Relaxed structures: Ge/Si0.6875Ge0.3125 on Si0.1875Ge0.8125(110)

Each layer is strained to the substrate's lattice, and an alloy is one quasirandom cell.

Bulk Si0.6875Ge0.3125, strained in its (110) plane (10 Ge and 22 Si atoms), relaxed in r2SCAN+rVV10:
32
Lattice="7.9323 0 0 0 11.218 0 0 0 7.7017" pbc="T T T"
Si 2.002 4.237 0.968
Si 5.931 4.214 0.992
Si 3.969 5.575 0.968
Ge 7.929 5.62 0.971
Si 1.969 9.831 0.971
Si 5.965 9.824 0.967
Si 0 11.2 0.967
Si 3.967 11.167 0.991
Si 3.988 1.378 2.887
Si 7.911 1.403 2.855
Ge 1.983 2.784 2.883
Si 5.95 2.764 2.859
Si 0.005 7.058 2.908
Ge 3.962 7.053 2.855
Si 1.957 8.43 2.88
Si 5.976 8.424 2.885
Si 1.945 4.231 4.808
Ge 5.987 4.212 4.784
Si 0.023 5.646 4.806
Ge 3.941 5.593 4.81
Si 2 9.809 4.805
Si 5.933 9.804 4.809
Si 3.97 11.17 4.784
Ge 7.928 11.204 4.808
Ge 3.961 1.357 6.738
Ge 1.954 2.807 6.744
Si 0.001 7.052 6.72
Si 1.962 8.437 6.747
Si 5.972 8.43 6.742
Si 0.003 1.381 6.771
Ge 5.975 2.782 6.77
Ge 3.966 7.047 6.774

A superlattice of the two layers (84 Ge and 44 Si atoms), relaxed in r2SCAN:
128
Lattice="7.9323 0 0 0 11.218 0 0 0 31.44" pbc="T T T"
Ge 0.003 0.013 0.988
Ge 1.975 4.215 1.003
Ge 5.958 4.216 1.005
Ge 3.965 5.625 1.016
Ge 0.001 5.657 0.968
Ge 1.972 9.787 0.974
Ge 5.961 9.79 0.968
Ge 3.963 11.201 0.992
Ge 0 1.396 3.005
Ge 3.967 1.395 2.995
Ge 1.981 2.814 3.006
Ge 5.952 2.816 3.008
Ge -0.001 7.008 3.006
Ge 3.968 7.009 3.023
Ge 1.981 8.42 3.003
Ge 5.952 8.424 3.001
Ge 0.001 0.009 5.015
Ge 3.967 0.012 5.012
Ge 1.985 4.2 5.018
Ge 5.949 4.199 5.022
Ge 0 5.611 5.011
Ge 3.968 5.615 5.025
Ge 1.984 9.816 5.01
Ge 5.95 9.816 5.01
Ge 0.001 1.399 7.025
Ge 3.967 1.399 7.025
Ge 1.984 2.81 7.026
Ge 5.95 2.809 7.028
Ge 0.001 7.008 7.017
Ge 3.967 7.009 7.027
Ge 1.984 8.421 7.02
Ge 5.95 8.421 7.019
Ge 0.001 0.006 9.032
Ge 3.967 0.006 9.033
Ge 1.984 4.204 9.031
Ge 5.951 4.204 9.033
Ge 0.001 5.617 9.026
Ge 3.968 5.616 9.031
Ge 1.984 9.812 9.032
Ge 5.951 9.812 9.031
Ge 0.002 1.397 11.041
Ge 3.967 1.4 11.041
Ge 1.983 2.813 11.038
Ge 5.951 2.812 11.041
Ge 0.001 7.005 11.037
Ge 3.967 7.007 11.036
Ge 1.984 8.419 11.042
Ge 5.951 8.42 11.041
Ge 1.986 4.198 13.05
Ge 0.001 5.619 13.049
Ge 3.967 5.62 13.043
Ge 0.002 0.008 13.052
Ge 3.966 0.009 13.051
Ge 5.948 4.2 13.052
Ge 1.986 9.807 13.056
Ge 5.948 9.811 13.053
Ge 0 1.386 15.074
Ge 3.967 1.374 15.082
Ge 1.987 2.815 15.069
Ge 5.946 2.815 15.07
Ge 3.969 6.992 15.065
Ge 7.93 7.016 15.057
Ge 1.989 8.436 15.086
Ge 5.945 8.439 15.081
Si 2.008 4.227 17.003
Si 5.924 4.202 17.025
Si 3.97 5.563 16.991
Ge 7.928 5.579 17.04
Si 5.955 9.846 17.036
Si 1.978 9.856 17.035
Si 3.969 11.184 17.038
Si 7.929 11.19 17.017
Si 3.987 1.38 18.934
Si 7.91 1.402 18.891
Ge 1.983 2.776 18.918
Si 5.947 2.754 18.891
Si 0.005 7.059 18.942
Ge 3.961 7.055 18.873
Si 1.958 8.43 18.918
Si 5.973 8.421 18.925
Si 1.943 4.233 20.835
Ge 5.988 4.215 20.808
Si 0.023 5.65 20.84
Ge 3.94 5.593 20.831
Si 1.999 9.805 20.842
Si 5.931 9.799 20.847
Si 3.97 11.162 20.818
Ge 7.927 11.199 20.841
Si 0.002 1.379 22.799
Ge 3.961 1.356 22.765
Ge 1.953 2.806 22.769
Ge 5.975 2.782 22.793
Ge 3.966 7.046 22.799
Si 0.001 7.053 22.754
Si 1.961 8.434 22.779
Si 5.972 8.426 22.775
Si 2.001 4.234 24.697
Si 5.929 4.212 24.718
Si 3.968 5.572 24.696
Ge 7.929 5.618 24.703
Si 1.969 9.832 24.698
Si 5.963 9.824 24.694
Si 3.966 11.165 24.717
Si 7.931 11.197 24.695
Si 3.988 1.373 26.611
Si 7.909 1.401 26.579
Ge 1.982 2.779 26.61
Si 5.948 2.759 26.583
Si 0.004 7.061 26.635
Ge 3.961 7.052 26.584
Si 1.957 8.43 26.603
Si 5.975 8.423 26.608
Si 1.943 4.235 28.529
Ge 5.988 4.215 28.502
Si 0.022 5.641 28.526
Ge 3.941 5.586 28.539
Si 1.998 9.813 28.52
Si 5.933 9.804 28.527
Si 3.97 11.163 28.503
Ge 7.926 11.198 28.528
Ge 3.96 1.381 30.43
Ge 1.95 2.799 30.449
Si 0.003 7.048 30.434
Si 1.957 8.419 30.435
Si 5.976 8.409 30.436
Si 0.004 1.391 30.473
Ge 5.979 2.774 30.473
Ge 3.963 7.065 30.481
